Relaxed structures from a DFT study of Mn in place of Ti paired with a vacancy of O at the 180° domain wall on (100) in tetragonal PbTiO3

They can include metastable forms and reference structures, such as a clean host or a free molecule. Learned potentials proposed many of the starting structures, and made any amorphous part.

The defect with the wall at one place (MnO107Pb36Ti35, net moment 3 μB), relaxed in r2SCAN+rVV10:
179
Lattice="8.2658 0 0 0 7.8106 0 0.0004 0.0001 35.1343" pbc="T T T"
Pb 8.237 0.199 -0.002
O 2.035 1.873 -0.002
O 6.169 1.867 -0.002
Pb 4.107 4.104 -0.001
Pb 8.241 4.104 0
O 2.036 5.765 -0.003
O 6.169 5.771 -0.002
O 0.078 1.92 1.921
O 4.21 1.92 1.921
Ti 1.889 2.007 1.945
Ti 6.021 2.007 1.944
O 0.078 5.825 1.92
O 4.21 5.825 1.921
Ti 1.889 5.913 1.944
Ti 6.022 5.912 1.945
O 2.148 3.879 1.969
O 6.282 3.879 1.965
O 2.149 7.785 1.961
O 6.282 7.784 1.965
Pb 3.766 0.032 3.907
Pb 7.9 0.033 3.907
O 2.187 1.922 3.908
O 6.32 1.925 3.908
Pb 3.767 3.938 3.906
Pb 7.9 3.937 3.907
O 2.188 5.833 3.908
O 6.32 5.831 3.908
O 0.096 1.934 5.861
O 4.228 1.934 5.861
Ti 1.867 1.958 5.861
Ti 6 1.958 5.862
O 2.192 3.891 5.858
O 6.325 3.891 5.861
O 0.096 5.839 5.862
O 4.229 5.838 5.861
Ti 1.867 5.863 5.862
Ti 6 5.863 5.861
O 2.191 7.796 5.865
O 6.324 7.796 5.862
Pb 3.767 0.032 7.816
Pb 7.9 0.033 7.816
O 2.187 1.93 7.815
O 6.321 1.927 7.814
Pb 3.766 3.939 7.816
Pb 7.9 3.938 7.816
O 2.188 5.825 7.814
O 6.32 5.829 7.814
O 2.149 7.784 9.749
O 0.078 1.918 9.803
O 4.209 1.919 9.803
Ti 1.89 2.007 9.777
Ti 6.02 2.009 9.779
O 2.148 3.878 9.767
O 6.28 3.88 9.76
O 0.077 5.827 9.8
O 4.21 5.826 9.801
Ti 1.888 5.914 9.781
Ti 6.022 5.912 9.776
O 6.283 7.784 9.754
Pb 4.111 0.196 11.723
Pb 8.228 0.2 11.715
O 2.035 1.852 11.725
O 6.17 1.857 11.723
Pb 4.104 4.105 11.728
Pb 8.244 4.104 11.729
O 2.035 5.785 11.726
O 6.171 5.78 11.724
O 3.996 1.919 13.646
O 8.13 1.922 13.649
O 3.998 5.827 13.644
Ti 2.186 2.006 13.664
Ti 6.318 2.008 13.676
O 1.922 3.878 13.671
O 6.058 3.881 13.68
O 8.13 5.821 13.652
Ti 2.189 5.911 13.677
Ti 6.318 5.911 13.667
O 1.926 7.784 13.717
O 6.06 7.784 13.698
Pb 0.302 0.034 15.621
Pb 4.446 0.035 15.637
O 6.016 1.939 15.63
O 1.882 1.953 15.636
Pb 0.304 3.933 15.626
Pb 4.442 3.927 15.64
O 1.893 5.8 15.64
O 6.024 5.821 15.633
O 1.873 7.795 17.539
Ti 2.22 1.942 17.576
O 3.984 1.94 17.564
Ti 6.318 1.946 17.608
O 8.1 1.951 17.601
O 1.893 3.886 17.642
O 5.999 3.898 17.598
O 3.987 5.847 17.592
O 8.11 5.82 17.599
Ti 2.214 5.864 17.598
Ti 6.33 5.866 17.574
O 6.044 7.794 17.566
Pb 0.275 0.01 19.481
O 1.895 1.827 19.542
O 6.029 1.956 19.541
Pb 0.288 3.918 19.473
O 1.901 5.917 19.542
Pb 4.426 3.949 19.567
O 6.036 5.838 19.551
Pb 4.354 7.749 19.631
O 3.955 1.837 21.472
Ti 6.359 1.933 21.473
O 8.141 1.902 21.472
Ti 2.163 2.058 21.472
O 1.895 3.825 21.471
O 6.023 3.913 21.472
Mn 2.041 5.933 21.472
Ti 6.414 5.859 21.473
O 8.206 5.852 21.473
O 3.865 6.045 21.471
O 6.068 7.788 21.473
Pb 4.351 7.742 23.312
O 1.895 1.83 23.403
O 6.029 1.96 23.404
Pb 4.426 3.941 23.379
O 6.035 5.839 23.394
O 1.904 5.918 23.402
Pb 0.274 0.006 23.464
Pb 0.287 3.911 23.473
Ti 6.319 1.935 25.337
O 8.1 1.955 25.34
O 1.893 3.887 25.306
O 8.109 5.823 25.341
Ti 2.215 5.856 25.345
Ti 2.221 1.935 25.367
O 3.983 1.943 25.377
O 6.001 3.9 25.351
O 3.986 5.851 25.35
Ti 6.33 5.857 25.369
O 1.873 7.796 25.405
O 6.045 7.796 25.38
Pb 4.446 0.001 27.309
O 6.015 1.949 27.317
O 1.882 1.96 27.312
Pb 0.304 3.898 27.32
Pb 4.442 3.893 27.307
O 1.888 5.817 27.307
O 6.023 5.836 27.315
Pb 0.302 7.806 27.323
O 3.977 1.935 29.274
O 8.112 1.94 29.27
Ti 2.207 1.95 29.274
Ti 6.34 1.951 29.266
O 1.882 3.891 29.28
O 6.017 3.893 29.274
O 3.979 5.844 29.274
O 8.111 5.839 29.27
Ti 2.211 5.852 29.264
Ti 6.339 5.853 29.274
O 1.882 7.796 29.25
O 6.019 7.797 29.265
Pb 0.308 0.025 31.225
Pb 4.441 0.028 31.223
O 1.889 1.917 31.221
O 6.019 1.925 31.223
Pb 0.308 3.935 31.224
Pb 4.441 3.932 31.224
O 1.886 5.841 31.22
O 6.022 5.835 31.223
O 3.997 1.92 33.21
O 8.131 1.919 33.209
Ti 2.186 2.006 33.188
Ti 6.32 2.006 33.184
O 1.926 3.879 33.157
O 6.058 3.88 33.164
O 3.998 5.826 33.209
O 8.131 5.826 33.21
Ti 2.187 5.912 33.185
Ti 6.32 5.912 33.188
O 1.924 7.785 33.171
O 6.058 7.785 33.167
Pb 4.109 0.198 35.13

The defect with the wall at one place (MnO107Pb36Ti35, net moment 3 μB), relaxed in r2SCAN+rVV10:
179
Lattice="8.2658 0 0 0 7.8106 0 0.0004 0.0001 35.1343" pbc="T T T"
Pb 4.112 0.198 0.009
Pb 8.232 0.194 0.016
O 2.039 1.85 0.014
O 6.171 1.858 0.012
Pb 4.102 4.102 0.017
Pb 8.239 4.104 0.017
O 2.038 5.786 0.015
O 6.17 5.779 0.012
O 0.079 1.919 1.934
O 4.211 1.921 1.937
O 0.077 5.827 1.933
O 4.211 5.821 1.939
Ti 1.89 2.006 1.955
Ti 6.024 2.008 1.966
O 2.152 3.878 1.959
O 6.282 3.88 1.967
Ti 1.887 5.91 1.966
Ti 6.023 5.91 1.956
O 2.151 7.784 2.005
O 6.28 7.783 1.985
Pb 3.773 0.033 3.911
Pb 7.896 0.034 3.928
O 6.324 1.939 3.918
O 2.194 1.953 3.925
Pb 3.772 3.933 3.917
Pb 7.899 3.926 3.931
O 2.183 5.8 3.929
O 6.316 5.821 3.921
O 2.202 7.795 5.827
O 0.092 1.939 5.851
Ti 1.855 1.942 5.866
Ti 6.023 1.946 5.898
O 4.241 1.952 5.891
O 2.182 3.886 5.931
O 6.342 3.897 5.885
O 0.088 5.847 5.879
O 4.231 5.819 5.887
Ti 1.861 5.863 5.887
Ti 6.011 5.867 5.864
O 6.296 7.794 5.853
Pb 3.8 0.01 7.772
O 2.179 1.826 7.831
O 6.313 1.956 7.83
Pb 3.786 3.918 7.764
O 6.306 5.838 7.84
O 2.172 5.916 7.832
Pb 7.915 3.949 7.859
Pb 7.988 7.749 7.923
O 0.119 1.836 9.762
O 4.199 1.901 9.76
Ti 5.982 1.934 9.761
Ti 1.912 2.057 9.762
O 2.181 3.824 9.76
O 6.317 3.912 9.761
Mn 2.034 5.932 9.761
O 4.134 5.851 9.761
Ti 5.926 5.859 9.762
O 0.21 6.047 9.76
O 6.272 7.787 9.761
Pb 7.988 7.744 11.604
O 2.181 1.829 11.692
O 6.31 1.959 11.693
Pb 7.913 3.941 11.671
O 6.305 5.839 11.683
O 2.171 5.917 11.691
Pb 3.801 0.006 11.755
Pb 3.787 3.912 11.764
Ti 6.021 1.936 13.627
O 4.24 1.954 13.629
O 2.181 3.887 13.595
O 6.339 3.899 13.638
O 4.231 5.823 13.63
O 0.088 5.85 13.638
Ti 1.859 5.856 13.634
O 0.091 1.942 13.664
Ti 1.853 1.935 13.657
Ti 6.01 5.858 13.659
O 2.201 7.796 13.694
O 6.295 7.795 13.668
Pb 7.894 0 15.599
O 6.325 1.948 15.606
O 2.191 1.96 15.601
Pb 3.77 3.897 15.61
Pb 7.898 3.893 15.597
O 2.186 5.816 15.597
O 6.317 5.835 15.603
Pb 3.771 7.806 15.613
O 2.192 7.796 17.539
O 0.097 1.935 17.563
O 4.228 1.939 17.558
Ti 1.866 1.95 17.564
Ti 5.999 1.95 17.555
O 2.191 3.89 17.569
O 6.323 3.892 17.563
O 0.094 5.843 17.563
O 4.229 5.838 17.559
Ti 1.863 5.852 17.553
Ti 6 5.853 17.564
O 6.321 7.796 17.553
Pb 3.766 0.025 19.514
Pb 7.898 0.029 19.512
O 2.185 1.916 19.51
O 6.32 1.924 19.512
Pb 3.766 3.936 19.514
Pb 7.899 3.932 19.514
O 2.188 5.84 19.509
O 6.318 5.834 19.512
O 2.146 3.878 21.445
O 0.077 1.918 21.499
O 4.208 1.919 21.498
Ti 1.888 2.005 21.477
Ti 6.019 2.006 21.474
O 6.281 3.879 21.453
O 0.076 5.826 21.498
O 4.209 5.824 21.498
Ti 1.887 5.912 21.474
Ti 6.02 5.911 21.477
O 2.149 7.784 21.46
O 6.28 7.784 21.456
Pb 4.106 0.198 23.422
Pb 8.234 0.198 23.421
O 2.036 1.872 23.421
O 6.169 1.866 23.421
Pb 4.102 4.103 23.422
Pb 8.238 4.103 23.423
O 2.035 5.764 23.421
O 6.168 5.771 23.421
O 3.996 1.919 25.345
O 8.129 1.919 25.344
O 3.996 5.824 25.343
O 8.129 5.824 25.344
Ti 2.185 2.007 25.369
Ti 6.318 2.007 25.368
O 1.924 3.878 25.392
O 6.057 3.878 25.388
Ti 2.185 5.913 25.368
Ti 6.318 5.912 25.369
O 1.924 7.784 25.383
O 6.057 7.783 25.387
Pb 0.307 0.032 27.331
Pb 4.44 0.033 27.331
O 1.887 1.92 27.331
O 6.019 1.924 27.331
Pb 0.307 3.938 27.33
Pb 4.44 3.937 27.331
O 1.886 5.833 27.331
O 6.02 5.83 27.331
O 3.978 1.933 29.284
O 8.112 1.933 29.284
Ti 2.207 1.957 29.284
Ti 6.341 1.957 29.286
O 1.883 3.889 29.28
O 6.015 3.89 29.283
O 3.979 5.838 29.284
O 8.111 5.837 29.284
Ti 2.208 5.862 29.286
Ti 6.34 5.862 29.284
O 1.883 7.795 29.288
O 6.016 7.795 29.285
Pb 0.309 0.03 31.241
Pb 4.441 0.032 31.24
O 1.888 1.93 31.238
O 6.02 1.926 31.237
Pb 0.309 3.938 31.24
Pb 4.441 3.936 31.24
O 1.888 5.824 31.237
O 6.02 5.828 31.237
O 3.997 1.917 33.225
O 8.132 1.919 33.225
Ti 2.186 2.005 33.201
Ti 6.321 2.007 33.203
O 1.927 3.878 33.191
O 6.059 3.879 33.183
O 3.998 5.826 33.224
O 8.131 5.824 33.223
Ti 2.187 5.913 33.205
Ti 6.32 5.911 33.199
O 1.926 7.784 33.17
O 6.059 7.784 33.176

The defect with the wall at one place (MnO107Pb36Ti35, net moment 3 μB), relaxed in r2SCAN+rVV10:
179
Lattice="8.2658 0 0 0 7.8106 0 0.0004 0.0001 35.1343" pbc="T T T"
Pb 4.108 0.199 0.002
Pb 8.239 0.199 0.003
O 2.037 1.862 0.003
O 6.17 1.865 0.003
Pb 4.104 4.104 0.004
Pb 8.239 4.104 0.003
O 2.037 5.774 0.003
O 6.17 5.771 0.003
O 0.078 1.92 1.926
O 4.21 1.919 1.926
O 0.077 5.824 1.926
O 4.21 5.824 1.927
Ti 6.022 5.913 1.95
Ti 1.889 2.008 1.95
Ti 6.021 2.008 1.951
O 2.15 3.878 1.966
O 6.282 3.879 1.97
Ti 1.888 5.913 1.951
O 2.148 7.784 1.975
O 6.282 7.784 1.97
Pb 3.767 0.032 3.912
Pb 7.9 0.034 3.912
O 2.187 1.93 3.914
O 6.32 1.925 3.913
Pb 3.766 3.938 3.912
Pb 7.899 3.937 3.912
O 2.186 5.824 3.914
O 6.32 5.83 3.914
O 0.096 1.932 5.867
O 4.227 1.932 5.866
Ti 1.868 1.956 5.868
Ti 5.998 1.957 5.869
O 2.189 3.89 5.878
O 6.324 3.89 5.867
O 0.095 5.84 5.866
O 4.229 5.84 5.866
Ti 1.866 5.864 5.869
Ti 6 5.863 5.865
O 2.192 7.795 5.858
O 6.324 7.795 5.866
Pb 3.762 0.029 7.822
Pb 7.898 0.035 7.82
O 2.185 1.907 7.821
O 6.321 1.923 7.818
Pb 3.76 3.938 7.821
Pb 7.899 3.932 7.818
O 2.187 5.849 7.824
O 6.321 5.833 7.82
O 2.158 3.88 9.732
O 0.079 1.922 9.806
O 4.208 1.925 9.812
Ti 1.887 2.005 9.788
Ti 6.016 2.006 9.791
O 6.293 3.882 9.757
O 0.079 5.823 9.817
O 4.213 5.823 9.809
Ti 1.884 5.91 9.796
Ti 6.018 5.908 9.777
O 2.159 7.785 9.801
O 6.285 7.785 9.768
Pb 4.079 0.188 11.729
Pb 8.16 0.217 11.735
O 2.052 1.931 11.733
O 6.191 1.877 11.722
Pb 4.046 4.089 11.717
Pb 8.175 4.095 11.713
O 2.062 5.71 11.735
O 6.191 5.763 11.725
O 4.013 1.912 13.636
O 1.919 7.782 13.613
O 8.116 1.931 13.684
Ti 2.206 1.994 13.672
Ti 6.277 2.027 13.71
O 6.053 3.881 13.706
O 4.01 5.832 13.666
O 8.132 5.79 13.674
Ti 2.187 5.923 13.688
Ti 6.297 5.927 13.663
O 6.103 7.775 13.661
O 1.956 3.869 13.787
Pb 0.275 3.975 15.548
Pb 0.245 0.058 15.554
O 1.915 1.778 15.639
O 6.034 1.924 15.638
O 6.045 5.828 15.648
O 1.903 5.923 15.637
Pb 4.385 4.035 15.693
Pb 4.346 7.805 15.733
O 1.899 3.821 17.545
O 3.87 6.012 17.543
O 3.957 1.827 17.562
Ti 6.359 1.948 17.562
O 8.145 1.897 17.556
Ti 2.159 2.055 17.558
O 6.025 3.91 17.566
Mn 2.04 5.936 17.562
Ti 6.416 5.872 17.566
O 8.211 5.857 17.563
O 6.067 7.785 17.574
Pb 4.364 7.755 19.414
O 1.894 1.841 19.496
O 6.029 1.954 19.497
Pb 4.427 3.949 19.474
O 6.035 5.834 19.487
O 1.909 5.907 19.493
Pb 0.282 0.009 19.55
Pb 0.294 3.913 19.565
Ti 6.321 1.937 21.429
O 8.102 1.954 21.433
O 1.893 3.887 21.404
O 6.004 3.898 21.443
O 3.988 5.847 21.444
O 8.111 5.823 21.433
Ti 2.217 5.855 21.436
Ti 2.222 1.934 21.458
O 3.984 1.94 21.465
Ti 6.333 5.856 21.462
O 1.877 7.796 21.492
O 6.042 7.794 21.469
O 6.016 1.947 23.41
O 1.885 1.958 23.404
Pb 0.305 3.894 23.413
Pb 4.443 3.89 23.402
O 1.889 5.82 23.401
O 6.025 5.837 23.407
Pb 0.304 7.801 23.416
Pb 4.446 7.807 23.402
O 1.884 7.797 25.347
Ti 2.209 1.943 25.366
O 3.977 1.937 25.362
Ti 6.342 1.943 25.357
O 8.112 1.941 25.358
O 1.884 3.891 25.372
O 6.018 3.893 25.367
Ti 2.212 5.845 25.355
O 3.98 5.845 25.362
Ti 6.341 5.846 25.366
O 8.111 5.841 25.36
O 6.02 7.797 25.359
O 1.887 1.93 27.317
O 6.018 1.936 27.318
Pb 0.308 3.901 27.317
Pb 4.442 3.898 27.317
O 1.886 5.849 27.316
O 6.021 5.845 27.318
Pb 0.309 7.801 27.318
Pb 4.442 7.805 27.317
Ti 2.208 1.949 29.276
O 3.978 1.936 29.278
Ti 6.343 1.949 29.273
O 8.113 1.935 29.277
O 1.885 3.891 29.267
O 6.018 3.891 29.271
O 3.98 5.842 29.277
O 8.112 5.842 29.277
Ti 2.21 5.855 29.273
Ti 6.341 5.855 29.277
O 1.884 7.796 29.275
O 6.018 7.796 29.273
Pb 0.309 0.027 31.228
Pb 4.442 0.029 31.228
O 1.888 1.928 31.226
O 6.021 1.926 31.227
Pb 0.309 3.933 31.228
Pb 4.442 3.932 31.228
O 1.889 5.828 31.226
O 6.021 5.831 31.227
O 3.998 1.919 33.215
O 8.131 1.92 33.215
Ti 2.187 2.006 33.192
Ti 6.321 2.007 33.191
O 1.926 3.879 33.172
O 6.06 3.879 33.169
O 3.998 5.825 33.215
O 8.131 5.825 33.214
Ti 2.188 5.912 33.191
Ti 6.32 5.912 33.192
O 1.927 7.784 33.167
O 6.059 7.784 33.17

The defect with the wall at one place (MnO107Pb36Ti35, net moment 5 μB), relaxed in r2SCAN+rVV10:
179
Lattice="8.2658 0 0 0 7.8106 0 0.0004 0.0001 35.1343" pbc="T T T"
Pb 4.103 0.193 0.008
Pb 8.237 0.193 0.007
O 2.044 1.861 0.001
O 6.178 1.867 0.001
Pb 4.099 4.097 0.01
Pb 8.239 4.098 0.007
O 2.044 5.777 0.001
O 6.178 5.771 0.002
O 0.082 1.921 1.921
O 4.215 1.92 1.919
Ti 1.894 2.006 1.948
Ti 6.027 2.006 1.946
O 0.082 5.825 1.92
O 4.216 5.826 1.919
Ti 1.893 5.911 1.949
Ti 6.027 5.911 1.945
O 2.156 3.879 1.956
O 6.287 3.879 1.965
O 2.153 7.784 1.967
O 6.288 7.784 1.962
Pb 3.775 0.027 3.909
Pb 7.91 0.028 3.908
O 2.195 1.931 3.903
O 6.327 1.924 3.905
Pb 3.775 3.932 3.909
Pb 7.91 3.931 3.908
O 2.194 5.824 3.903
O 6.328 5.831 3.904
O 0.102 1.934 5.849
O 4.236 1.933 5.85
O 4.237 5.842 5.846
O 2.198 7.796 5.843
Ti 1.873 1.948 5.858
Ti 6.006 1.949 5.856
O 2.196 3.889 5.861
O 6.331 3.89 5.854
O 0.102 5.841 5.851
Ti 1.874 5.855 5.859
Ti 6.007 5.854 5.851
O 6.331 7.796 5.857
O 2.192 1.919 7.805
O 6.332 1.936 7.808
Pb 3.776 3.903 7.811
Pb 7.913 3.901 7.809
O 6.332 5.84 7.805
O 2.202 5.856 7.801
Pb 3.773 7.805 7.81
Pb 7.912 7.808 7.808
O 2.196 3.887 9.723
O 0.105 1.937 9.773
O 4.234 1.94 9.756
Ti 6.003 1.95 9.761
Ti 1.878 1.953 9.768
O 6.338 3.889 9.757
O 0.104 5.837 9.758
Ti 1.877 5.848 9.773
O 4.241 5.835 9.754
Ti 6.009 5.852 9.751
O 2.194 7.797 9.78
O 6.333 7.797 9.758
Pb 3.763 0.025 11.711
Pb 7.93 0.032 11.691
O 6.324 1.93 11.716
O 2.191 1.973 11.717
Pb 3.761 3.925 11.729
Pb 7.931 3.926 11.702
O 2.197 5.781 11.694
O 6.344 5.826 11.702
O 2.163 7.794 13.544
O 4.227 5.817 13.643
Ti 6.022 5.903 13.628
O 6.318 7.785 13.649
O 0.085 1.895 13.688
O 4.223 1.908 13.715
Ti 1.885 1.995 13.701
Ti 6.02 2.011 13.666
O 2.151 3.859 13.725
O 6.318 3.881 13.657
O 0.091 5.838 13.719
Ti 1.914 5.917 13.71
Pb 8.075 0.131 15.494
Pb 4.039 0.224 15.61
O 6.256 1.846 15.619
Pb 8.064 4.168 15.607
O 6.221 5.768 15.584
O 2.186 5.937 15.568
O 2.011 1.654 15.675
Pb 4.07 4.239 15.693
O 4.224 5.792 17.547
O 8.119 5.787 17.547
O 3.912 1.726 17.561
O 8.24 1.833 17.591
Ti 6.403 1.988 17.572
Ti 2.078 2.118 17.575
O 6.143 3.811 17.566
O 2.05 3.861 17.582
Mn 2.066 5.884 17.576
Ti 6.199 5.975 17.58
O 6.134 7.804 17.596
Pb 4.33 0.164 19.491
O 1.94 1.686 19.47
O 6.022 1.905 19.517
Pb 4.41 4.035 19.46
Pb 0.124 4.195 19.524
O 6.112 5.759 19.542
O 1.851 5.967 19.577
Pb 0.155 0.071 19.689
O 3.965 1.909 21.444
O 8.101 1.925 21.435
O 1.897 3.881 21.398
O 4 5.84 21.446
Ti 2.186 1.976 21.451
Ti 6.315 1.99 21.472
O 6.01 3.88 21.488
O 8.085 5.822 21.485
Ti 2.216 5.88 21.453
Ti 6.283 5.894 21.503
O 6.031 7.792 21.474
O 1.857 7.799 21.572
Pb 4.415 0.024 23.442
O 6 1.929 23.423
O 1.883 1.98 23.416
Pb 0.303 3.922 23.422
Pb 4.415 3.906 23.438
O 1.882 5.793 23.434
O 5.991 5.837 23.436
Pb 0.303 0.002 23.451
O 3.967 1.939 25.371
Ti 6.335 1.946 25.381
O 8.104 1.942 25.375
Ti 2.196 1.951 25.376
O 1.876 3.891 25.405
O 6.004 3.89 25.375
Ti 2.202 5.845 25.375
O 3.972 5.841 25.385
Ti 6.328 5.849 25.389
O 8.099 5.839 25.375
O 1.88 7.799 25.352
O 6.005 7.798 25.38
O 1.881 1.922 27.328
O 6.012 1.938 27.328
Pb 0.299 3.901 27.335
Pb 4.43 3.898 27.338
O 6.012 5.84 27.332
O 1.875 5.857 27.332
Pb 0.302 7.803 27.339
Pb 4.43 7.806 27.337
Ti 2.205 1.948 29.285
O 3.976 1.935 29.285
Ti 6.339 1.948 29.287
O 8.109 1.934 29.285
O 1.883 3.89 29.271
O 6.015 3.89 29.281
O 3.976 5.841 29.285
O 8.109 5.843 29.288
Ti 2.205 5.854 29.285
Ti 6.338 5.854 29.29
O 1.881 7.796 29.288
O 6.014 7.796 29.277
Pb 0.306 0.026 31.24
Pb 4.438 0.027 31.24
O 1.887 1.931 31.232
O 6.02 1.923 31.231
Pb 0.306 3.932 31.24
Pb 4.438 3.931 31.24
O 1.888 5.824 31.232
O 6.019 5.832 31.232
O 4.002 1.92 33.214
O 8.135 1.919 33.215
Ti 2.19 2.005 33.195
Ti 6.323 2.005 33.196
O 1.93 3.878 33.176
O 6.065 3.878 33.169
O 4.002 5.824 33.214
O 8.134 5.825 33.214
Ti 2.191 5.91 33.195
Ti 6.322 5.91 33.196
O 1.932 7.784 33.165
O 6.063 7.783 33.172

The defect with the wall at one place (MnO107Pb36Ti35, net moment 5 μB), relaxed in r2SCAN+rVV10:
179
Lattice="8.2658 0 0 0 7.8106 0 0.0004 0.0001 35.1343" pbc="T T T"
Pb 4.108 0.193 -0.002
Pb 8.243 0.193 -0.003
O 2.031 1.861 0.003
O 6.163 1.867 0.003
Pb 4.106 4.099 -0.001
O 2.031 5.776 0.003
O 6.163 5.77 0.003
O 0.075 1.919 1.925
O 4.207 1.919 1.924
Ti 1.887 2.005 1.944
Ti 6.019 2.005 1.943
O 0.074 5.824 1.925
O 4.208 5.824 1.925
Ti 1.886 5.91 1.944
Ti 6.02 5.91 1.943
O 2.146 3.878 1.962
O 6.277 3.878 1.97
O 2.144 7.783 1.973
O 6.278 7.783 1.967
Pb 3.771 0.027 3.9
Pb 7.905 0.028 3.9
O 2.189 1.93 3.907
O 6.322 1.923 3.908
Pb 3.77 3.933 3.9
Pb 7.904 3.932 3.899
O 2.188 5.824 3.907
O 6.323 5.831 3.907
Ti 6.004 5.854 5.849
O 0.1 1.935 5.853
Ti 1.871 1.948 5.854
O 4.232 1.934 5.853
Ti 6.003 1.949 5.852
O 2.193 3.89 5.868
O 6.327 3.89 5.857
O 0.1 5.841 5.854
O 4.233 5.842 5.85
Ti 1.871 5.854 5.854
O 2.195 7.796 5.851
O 6.327 7.796 5.862
O 2.195 1.923 7.81
O 6.33 1.939 7.81
Pb 3.777 3.902 7.804
Pb 7.911 3.898 7.801
O 6.329 5.839 7.807
O 2.201 5.856 7.807
Pb 3.773 7.803 7.8
Pb 7.911 7.807 7.801
O 2.199 3.891 9.734
Ti 6.014 5.85 9.75
O 0.108 1.938 9.768
O 4.237 1.942 9.764
Ti 6.006 1.946 9.758
Ti 1.88 1.951 9.763
O 6.337 3.89 9.764
O 0.104 5.841 9.754
Ti 1.873 5.845 9.764
O 4.243 5.839 9.763
O 2.195 7.799 9.787
O 6.336 7.798 9.758
Pb 3.772 0.002 11.687
Pb 7.927 0.025 11.697
O 6.341 1.929 11.716
O 2.193 1.981 11.723
Pb 3.772 3.922 11.717
Pb 7.927 3.905 11.701
O 2.192 5.794 11.705
O 6.351 5.838 11.702
O 6.331 3.88 13.649
Ti 6.058 5.894 13.635
O 2.217 7.8 13.567
O 0.109 1.911 13.695
O 4.239 1.926 13.704
Ti 1.889 1.976 13.688
Ti 6.026 1.99 13.667
O 2.178 3.881 13.741
O 0.075 5.84 13.694
O 4.257 5.822 13.653
Ti 1.858 5.88 13.686
O 6.309 7.792 13.666
Pb 3.921 0.071 15.448
Pb 8.012 0.165 15.648
O 6.318 1.907 15.622
Pb 3.953 4.195 15.612
O 6.227 5.757 15.597
O 2.227 5.968 15.561
O 2.135 1.685 15.668
Pb 7.93 4.035 15.679
O 4.1 1.832 17.548
O 6.206 7.805 17.54
O 0.163 1.725 17.577
Ti 5.936 1.987 17.567
Ti 1.998 2.118 17.564
O 6.196 3.811 17.577
O 2.024 3.861 17.557
O 4.221 5.789 17.592
O 8.116 5.791 17.591
Mn 2.01 5.883 17.563
Ti 6.14 5.976 17.558
Pb 0.004 4.239 19.445
Pb 0.035 0.223 19.527
O 2.064 1.654 19.464
O 6.084 1.843 19.519
Pb 4.278 4.17 19.531
Pb 4.264 0.131 19.645
O 6.119 5.771 19.555
O 1.888 5.937 19.571
O 8.117 1.908 21.423
Ti 2.19 1.996 21.438
O 1.923 3.859 21.413
O 3.983 5.838 21.42
Ti 2.161 5.917 21.429
O 3.99 1.896 21.451
Ti 6.32 2.01 21.472
O 6.022 3.881 21.48
O 8.114 5.818 21.496
Ti 6.318 5.903 21.511
O 6.022 7.785 21.492
O 1.913 7.794 21.595
Pb 0.312 0.025 23.427
Pb 4.41 0.032 23.449
O 6.017 1.931 23.423
O 1.883 1.973 23.422
Pb 0.313 3.925 23.41
Pb 4.41 3.926 23.436
O 1.878 5.78 23.445
O 5.996 5.825 23.437
O 3.97 1.937 25.366
Ti 6.337 1.95 25.377
O 8.107 1.94 25.383
Ti 2.196 1.953 25.371
O 1.878 3.887 25.416
O 6.003 3.889 25.382
Ti 2.197 5.848 25.366
O 3.971 5.837 25.38
O 8.1 5.835 25.385
Ti 6.331 5.851 25.388
O 1.881 7.797 25.358
O 6.007 7.797 25.381
O 1.883 1.918 27.333
O 6.008 1.935 27.331
Pb 0.299 3.904 27.328
Pb 4.427 3.901 27.33
O 6.009 5.84 27.334
O 1.873 5.855 27.337
Pb 0.302 7.805 27.329
Pb 4.429 7.808 27.332
Ti 2.202 1.948 29.281
O 3.973 1.934 29.29
Ti 6.335 1.949 29.283
O 8.105 1.933 29.289
O 1.88 3.889 29.277
O 6.011 3.89 29.284
O 3.973 5.841 29.288
O 8.104 5.842 29.293
Ti 2.201 5.855 29.28
Ti 6.334 5.854 29.288
O 1.878 7.795 29.296
O 6.01 7.795 29.282
Pb 0.301 0.027 31.231
Pb 4.432 0.028 31.232
O 1.881 1.931 31.236
O 6.015 1.924 31.234
Pb 0.301 3.932 31.231
Pb 4.432 3.931 31.232
O 1.881 5.824 31.236
O 6.013 5.831 31.235
O 3.994 1.92 33.218
O 8.127 1.921 33.22
Ti 2.183 2.005 33.191
Ti 6.315 2.006 33.192
O 1.92 3.879 33.182
O 6.054 3.879 33.173
O 3.994 5.825 33.218
O 8.126 5.825 33.219
Ti 2.183 5.911 33.19
Ti 6.315 5.911 33.193
O 1.922 7.784 33.171
O 6.054 7.784 33.176
Pb 8.246 4.098 35.13
